Relaxed surfaces of Pd5Sn3 (Cmmm)

Miller indices refer to the conventional cell with roughly a = 7.4 Å, b = 8.7 Å, c = 4.4 Å. A slab's termination, or an adsorbate's site, needn't be the most stable one. Unless it was free, the lattice is the bulk crystal's, which may come from another functional.

A (010) slab (15 Pd and 9 Sn atoms), relaxed in r2SCAN with the first 8 atoms held:
24
Lattice="4.3559 0 0 0 7.281 0 0 0 25.491" pbc="T T F"
Sn 2.178 3.641 11.46
Pd 0 1.82 11.871
Pd 0 5.461 11.871
Sn 2.178 0 12.283
Pd 0 0 14.031
Pd 2.178 2.158 14.031
Sn 0 3.641 14.031
Pd 2.178 5.123 14.031
Sn 2.178 0 7.123
Pd 0 1.631 7.653
Pd 0 5.65 7.653
Sn 2.178 3.641 7.845
Pd 0 3.641 9.643
Sn 0 0 9.765
Pd 2.178 1.513 9.754
Pd 2.178 5.768 9.754
Sn 2.178 0 15.798
Pd 0 1.751 16.149
Pd 0 5.53 16.149
Sn 2.178 3.641 16.646
Pd 2.178 1.445 18.12
Pd 2.178 5.836 18.12
Pd 0 3.641 18.183
Sn 0 0 18.607

A (010) slab (15 Pd and 9 Sn atoms), relaxed in r2SCAN:
24
Lattice="4.3559 0 0 0 7.281 0 0 0 27.2393" pbc="T T F"
Pd 0 1.95 7.594
Sn 2.178 3.524 7.768
Sn 0 6.981 8.9
Pd 2.178 1.293 9.357
Pd 0 3.96 9.366
Pd 2.178 5.728 9.584
Sn 2.178 3.527 11.094
Pd 0 1.755 11.203
Pd 0 5.61 11.601
Sn 2.178 0.059 11.869
Pd 0 0.268 13.62
Pd 2.178 2.213 13.62
Sn 0 3.65 13.62
Pd 2.178 5.186 13.62
Sn 2.178 0.059 15.37
Pd 0 5.61 15.638
Pd 0 1.755 16.036
Sn 2.178 3.527 16.145
Pd 2.178 5.728 17.655
Pd 2.178 1.293 17.883
Pd 0 3.96 17.873
Sn 0 6.981 18.339
Sn 2.178 3.524 19.472
Pd 0 1.95 19.645

A (130) slab (20 Pd and 12 Sn atoms), relaxed in r2SCAN with the first 13 atoms held:
32
Lattice="4.3559 0 0 0 11.7448 0 0 0 24.1981" pbc="T T F"
Sn 2.178 4.331 10.076
Pd 0 2.487 10.363
Sn 0 8.359 10.363
Sn 2.178 0.643 10.65
Pd 2.178 6.981 10.908
Pd 0 4.974 11.702
Pd 0 10.847 11.702
Pd 2.178 2.967 12.496
Sn 2.178 9.305 12.754
Sn 0 1.589 13.041
Pd 0 7.461 13.041
Sn 2.178 5.617 13.328
Pd 2.178 0.211 13.586
Pd 2.178 4.78 7.505
Sn 2.178 11.003 7.47
Sn 0 3.259 7.56
Sn 2.178 7.48 7.764
Pd 0 9.213 7.882
Pd 2.178 1.962 8.313
Pd 0 0.068 8.948
Pd 0 6.086 8.87
Pd 2.178 9.793 9.989
Pd 0 4.044 14.205
Pd 0 9.957 14.254
Pd 2.178 7.685 15.128
Pd 0 0.57 15.617
Pd 2.178 4.787 15.844
Sn 2.178 10.394 16.019
Sn 0 6.246 16.198
Sn 2.178 2.003 16.299
Pd 0 8.852 16.648
Pd 0 3.313 16.809

A (221) slab (25 Pd and 15 Sn atoms), relaxed in r2SCAN:
40
Lattice="5.6492 0 0 0.9572 10.339 0 0 0 24.1096" pbc="T T F"
Sn 5.228 0.68 7.134
Sn 4.223 8.173 7.094
Pd 5.141 5.716 7.302
Pd 1.388 8.303 7.412
Pd 1.001 3.076 7.529
Sn 2.322 5.474 7.491
Pd 2.232 0.275 7.637
Pd 3.797 3.003 7.618
Pd 5.116 9.321 9.434
Sn 5.239 4.26 9.523
Sn 3.314 1.476 9.734
Pd 0.911 6.685 9.67
Pd 0.508 1.516 9.79
Pd 3.709 6.72 9.766
Sn 2.257 9.132 9.862
Pd 2.296 3.975 9.983
Pd 4.332 2.735 11.84
Sn 5.229 7.909 11.787
Pd 0 0 12.055
Pd 2.825 0 12.055
Pd 0.479 5.169 12.055
Sn 3.303 5.169 12.055
Sn 1.377 2.43 12.323
Pd 2.275 7.604 12.269
Pd 4.311 6.364 14.127
Sn 4.349 1.207 14.248
Pd 2.898 3.619 14.343
Pd 6.099 8.823 14.319
Pd 5.695 3.654 14.44
Sn 3.292 8.863 14.376
Sn 1.368 6.079 14.586
Pd 1.49 1.018 14.676
Pd 2.809 7.336 16.491
Pd 4.374 10.064 16.473
Sn 4.285 4.865 16.618
Pd 5.605 7.263 16.581
Pd 5.219 2.036 16.698
Pd 1.465 4.623 16.808
Sn 2.384 2.166 17.016
Sn 1.379 9.658 16.976

A (110) slab (30 Pd and 18 Sn atoms), relaxed in r2SCAN with the first 24 atoms held:
48
Lattice="5.6492 0 0 0 8.7119 0 0 0 30.9827" pbc="T T F"
Pd 4.258 2.178 11.574
Pd 4.258 6.534 11.574
Pd 0.479 0 12.708
Sn 3.303 0 12.708
Pd 0.479 4.356 12.708
Sn 3.303 4.356 12.708
Pd 2.348 2.178 13.841
Pd 2.348 6.534 13.841
Sn 5.269 2.178 14.365
Sn 5.269 6.534 14.365
Pd 0.957 0 15.491
Pd 3.782 0 15.491
Pd 0.957 4.356 15.491
Pd 3.782 4.356 15.491
Sn 2.294 2.178 16.618
Sn 2.294 6.534 16.618
Pd 5.215 2.178 17.142
Pd 5.215 6.534 17.142
Pd 1.436 0 18.275
Sn 4.26 0 18.275
Pd 1.436 4.356 18.275
Sn 4.26 4.356 18.275
Pd 3.305 2.178 19.408
Pd 3.305 6.534 19.408
Sn 0.759 0 7.319
Pd 3.484 0 7.634
Pd 1.52 2.282 8.43
Pd 1.52 6.43 8.43
Sn 4.244 2.313 8.66
Sn 4.244 6.398 8.66
Pd 5.596 4.356 9.817
Pd 5.389 0 9.889
Pd 2.808 4.356 10.043
Pd 2.554 0 10.219
Sn 1.267 2.219 11.044
Sn 1.267 6.493 11.044
Sn 0.647 2.137 19.939
Sn 0.647 6.574 19.939
Pd 5.01 4.356 20.764
Pd 4.755 0 20.94
Pd 2.175 4.356 21.094
Pd 1.967 0 21.166
Sn 3.32 2.043 22.323
Sn 3.32 6.669 22.323
Pd 0.395 2.074 22.552
Pd 0.395 6.637 22.552
Pd 4.079 4.356 23.349
Sn 1.156 4.356 23.664

A (131) slab (50 Pd and 30 Sn atoms), relaxed in r2SCAN:
80
Lattice="10.3832 0 0 2.0321 11.5677 0 0 0 25.6867" pbc="T T F"
Sn 4.423 3.737 7.349
Pd 5.53 10.101 7.894
Sn 0.767 2.093 8.048
Sn 1.417 6.302 7.976
Sn 6.642 7.759 7.985
Sn 5.76 0.125 8.084
Pd 6.644 5.177 8.062
Pd 4.116 6.328 8.096
Pd 9.244 6.762 8.277
Pd 2.865 11.048 8.253
Pd 8.556 1.02 8.402
Pd 3.394 1.445 8.36
Pd 11.222 8.979 8.588
Sn 8.652 3.702 8.656
Pd 6.18 2.575 9.039
Pd 2.311 4.008 9.11
Pd 8.45 9.368 9.095
Sn 3.502 8.701 9.164
Pd 10.236 5.069 10.271
Sn 5.247 5.216 10.343
Sn 11.518 11.054 10.319
Pd 5.932 10.843 10.392
Pd 7.662 6.663 10.527
Pd 6.885 0.295 10.61
Pd 1.547 0.933 10.557
Pd 2.727 6.335 10.643
Sn 10.395 7.681 10.74
Sn 4.227 1.868 10.856
Pd 9.237 2.318 11.004
Pd 5.098 8.026 11.163
Sn 1.294 3.345 11.584
Sn 7.512 9.129 11.567
Pd 6.448 3.052 11.833
Pd 2.318 8.902 11.797
Pd 3.719 4.169 12.422
Sn 8.689 4.7 12.448
Pd 9.961 9.904 12.391
Sn 4.496 10.487 12.576
Pd 0 0 12.843
Pd 5.192 0 12.843
Pd 1.016 5.784 12.843
Pd 6.208 5.784 12.843
Sn 7.919 1.08 13.11
Sn 3.726 6.868 13.238
Pd 2.454 1.664 13.295
Pd 8.696 7.398 13.265
Pd 10.097 2.666 13.89
Pd 5.968 8.515 13.854
Sn 4.903 2.439 14.12
Sn 11.122 8.223 14.103
Pd 7.318 3.542 14.524
Pd 3.178 9.25 14.683
Sn 8.189 9.699 14.831
Sn 2.02 3.886 14.947
Pd 9.689 5.233 15.044
Pd 10.868 10.635 15.129
Pd 5.53 11.272 15.077
Pd 4.753 4.904 15.16
Pd 6.484 0.725 15.295
Sn 7.168 6.352 15.344
Sn 0.897 0.514 15.368
Pd 2.179 6.499 15.415
Sn 8.913 2.866 16.523
Pd 3.965 2.2 16.592
Pd 10.105 7.559 16.577
Pd 6.235 8.992 16.647
Sn 3.763 7.866 17.031
Pd 1.193 2.588 17.099
Pd 9.021 10.122 17.327
Pd 3.859 10.547 17.284
Pd 9.55 0.52 17.434
Pd 3.171 4.806 17.41
Pd 8.3 5.24 17.591
Pd 5.771 6.39 17.625
Sn 11.648 9.474 17.639
Sn 6.655 11.443 17.603
Sn 5.774 3.809 17.702
Sn 10.999 5.266 17.71
Pd 6.885 1.467 17.793
Sn 7.993 7.831 18.338

A (111) slab (40 Pd and 24 Sn atoms), relaxed in r2SCAN with the first 24 atoms held:
64
Lattice="5.6492 0 0 1.9143 14.1381 0 0 0 28.0028" pbc="T T F"
Sn 1.337 2.229 11.592
Sn 2.294 9.299 11.592
Sn 3.303 4.877 12.286
Pd 6.128 4.877 12.286
Sn 4.26 11.946 12.286
Pd 7.085 11.946 12.286
Sn 4.312 0.455 12.98
Sn 5.269 7.524 12.98
Pd 1.391 0.042 13.303
Pd 2.348 7.111 13.303
Pd 2.825 2.684 14.001
Pd 5.649 2.684 14.001
Pd 3.782 9.753 14.001
Pd 6.606 9.753 14.001
Pd 4.258 5.326 14.7
Pd 5.215 12.395 14.7
Sn 1.337 4.914 15.022
Sn 2.294 11.983 15.022
Sn 2.346 0.492 15.717
Pd 5.171 0.492 15.717
Sn 3.303 7.561 15.717
Pd 6.128 7.561 15.717
Sn 4.312 3.139 16.411
Sn 5.269 10.208 16.411
Pd 3.95 4.869 7.41
Pd 1.073 4.679 7.469
Sn 2.867 2.575 7.972
Sn 2.403 6.9 8.147
Pd 5.322 7.19 8.135
Pd 4.09 0.269 8.307
Sn 3.253 13.977 8.276
Sn 4.271 9.524 8.517
Pd 5.91 2.327 8.956
Pd 1.457 9.404 9.008
Sn 6.194 11.957 9.489
Sn 5.188 4.874 9.681
Pd 3.236 11.592 9.829
Pd 2.249 4.332 9.971
Pd 5.65 0.039 10.644
Pd 0.978 7.096 10.635
Pd 3.777 7.085 10.663
Pd 4.723 14.064 10.739
Pd 4.121 2.558 11.198
Pd 5.091 9.684 11.187
Pd 1.515 2.753 16.816
Pd 2.485 9.879 16.805
Pd 2.829 5.352 17.34
Pd 3.798 12.511 17.264
Pd 5.629 5.341 17.367
Pd 6.605 12.398 17.359
Pd 4.357 8.105 18.031
Pd 3.371 0.845 18.174
Sn 1.418 7.563 18.322
Sn 0.412 0.48 18.514
Pd 5.149 3.033 18.995
Pd 6.346 10.111 19.047
Sn 2.335 2.914 19.486
Pd 2.517 12.169 19.696
Sn 5.267 12.598 19.726
Pd 1.285 5.248 19.868
Sn 4.204 5.538 19.856
Sn 3.739 9.862 20.031
Pd 5.534 7.758 20.533
Pd 2.656 7.568 20.593
